Relaxed surfaces of Ti3SnO8 (Immm)

Miller indices refer to the conventional cell with roughly a = 6.1 Å, b = 6.6 Å, c = 6.7 Å. A slab's termination, or an adsorbate's site, needn't be the most stable one. Unless it was free, the lattice is the bulk crystal's, which may come from another functional.

A (001) slab (32 O, 4 Sn and 12 Ti atoms), relaxed in r2SCAN+rVV10:
48
Lattice="6.0262 0 0 0 6.547 0 0 0 27.0541" pbc="T T F"
O 3.013 0 7.212
O 0 0 7.305
Ti 1.547 0 8.292
Ti 4.479 0 8.292
O 1.57 2.024 8.402
O 4.456 2.024 8.402
O 1.57 4.523 8.402
O 4.456 4.523 8.402
Sn 0 3.273 8.722
Ti 3.013 3.273 8.822
O 3.013 0 9.715
O 0 0 9.81
O 3.013 3.273 10.601
O 0 3.273 10.693
Ti 0 0 11.591
Sn 3.013 0 11.725
O 1.443 1.317 11.858
O 4.583 1.317 11.858
O 1.443 5.23 11.858
O 4.583 5.23 11.858
Ti 1.494 3.273 12.032
Ti 4.532 3.273 12.032
O 3.013 3.273 13.129
O 0 3.273 13.212
O 3.013 0 13.843
O 0 0 13.925
Ti 1.519 0 15.023
Ti 4.507 0 15.023
O 1.57 1.957 15.196
O 4.456 1.957 15.196
O 1.57 4.59 15.196
O 4.456 4.59 15.196
Sn 0 3.273 15.329
Ti 3.013 3.273 15.463
O 3.013 0 16.361
O 0 0 16.453
O 3.013 3.273 17.244
O 0 3.273 17.339
Ti 0 0 18.232
Sn 3.013 0 18.332
O 1.443 1.25 18.652
O 4.583 1.25 18.652
O 1.443 5.297 18.652
O 4.583 5.297 18.652
Ti 1.466 3.273 18.762
Ti 4.56 3.273 18.762
O 3.013 3.273 19.749
O 0 3.273 19.843

A (010) slab (32 O, 4 Sn and 12 Ti atoms), relaxed in r2SCAN+rVV10:
48
Lattice="6.0262 0 0 0 6.5494 0 0 0 27.1387" pbc="T T F"
O 1.423 0 7.21
O 4.604 0 7.21
Ti 0 0 8.256
Sn 3.013 0 8.416
O 0 2.051 8.54
O 3.013 2.077 8.469
O 0 4.499 8.54
O 3.013 4.473 8.469
Ti 1.491 3.275 8.83
Ti 4.536 3.275 8.83
O 1.505 0 9.873
O 4.521 0 9.873
O 1.557 3.275 10.617
O 4.47 3.275 10.617
Ti 1.523 0 11.684
Ti 4.504 0 11.684
O 0 1.248 11.862
O 3.013 1.281 11.894
O 0 5.301 11.862
O 3.013 5.268 11.894
Sn 0 3.275 12
Ti 3.013 3.275 12.157
O 1.573 3.275 13.273
O 4.453 3.275 13.273
O 1.44 0 13.866
O 4.587 0 13.866
Ti 0 0 14.982
Sn 3.013 0 15.138
O 0 1.994 15.244
O 0 4.556 15.244
O 3.013 2.027 15.277
O 3.013 4.523 15.277
Ti 1.49 3.275 15.455
Ti 4.536 3.275 15.455
O 1.456 0 16.522
O 4.57 0 16.522
O 1.508 3.275 17.266
O 4.518 3.275 17.266
Ti 1.523 0 18.309
Ti 4.504 0 18.309
O 3.013 1.224 18.599
O 3.013 5.325 18.599
O 0 1.198 18.669
Sn 0 3.275 18.723
O 0 5.351 18.669
Ti 3.013 3.275 18.882
O 1.59 3.275 19.928
O 4.436 3.275 19.928

A (011) slab (24 O, 3 Sn and 9 Ti atoms), relaxed in r2SCAN+rVV10 with the first 12 atoms held:
36
Lattice="5.5243 0 0 -2.2375 5.0509 0 0 0 28.0958" pbc="T T F"
O 4.318 0.785 11.996
O 0.451 3.302 11.98
Ti -1.117 2.533 12.875
Ti 0.518 5.046 12.875
O 2.845 1.743 13.753
O -1.049 4.278 13.769
O 0.005 1.711 14.264
O 1.725 4.353 14.264
Ti 5.521 0.002 15.19
Sn 1.641 2.527 15.19
O 1.556 0.701 16.116
O 3.276 3.344 16.116
O 4.052 0.958 7.324
O 0.257 3.428 7.302
Ti -1.018 2.492 8.252
Ti 0.596 4.972 8.252
O -1.212 4.384 8.958
O 2.681 1.85 9.116
O -0.004 1.873 9.643
O 1.572 4.296 9.643
Sn 5.505 0.012 10.529
Ti 1.73 2.469 10.541
O 1.615 0.81 11.463
O 3.2 3.246 11.463
O 4.322 0.782 16.643
O 0.457 3.298 16.671
Ti -1.101 2.518 17.525
Ti 0.539 5.037 17.525
O -1.092 4.306 18.348
O 2.768 1.794 18.4
O -0.093 1.899 19.007
O 1.512 4.367 19.007
Sn 5.519 0.004 19.798
Ti 1.777 2.439 19.839
O 1.378 0.992 20.839
O 2.938 3.389 20.839
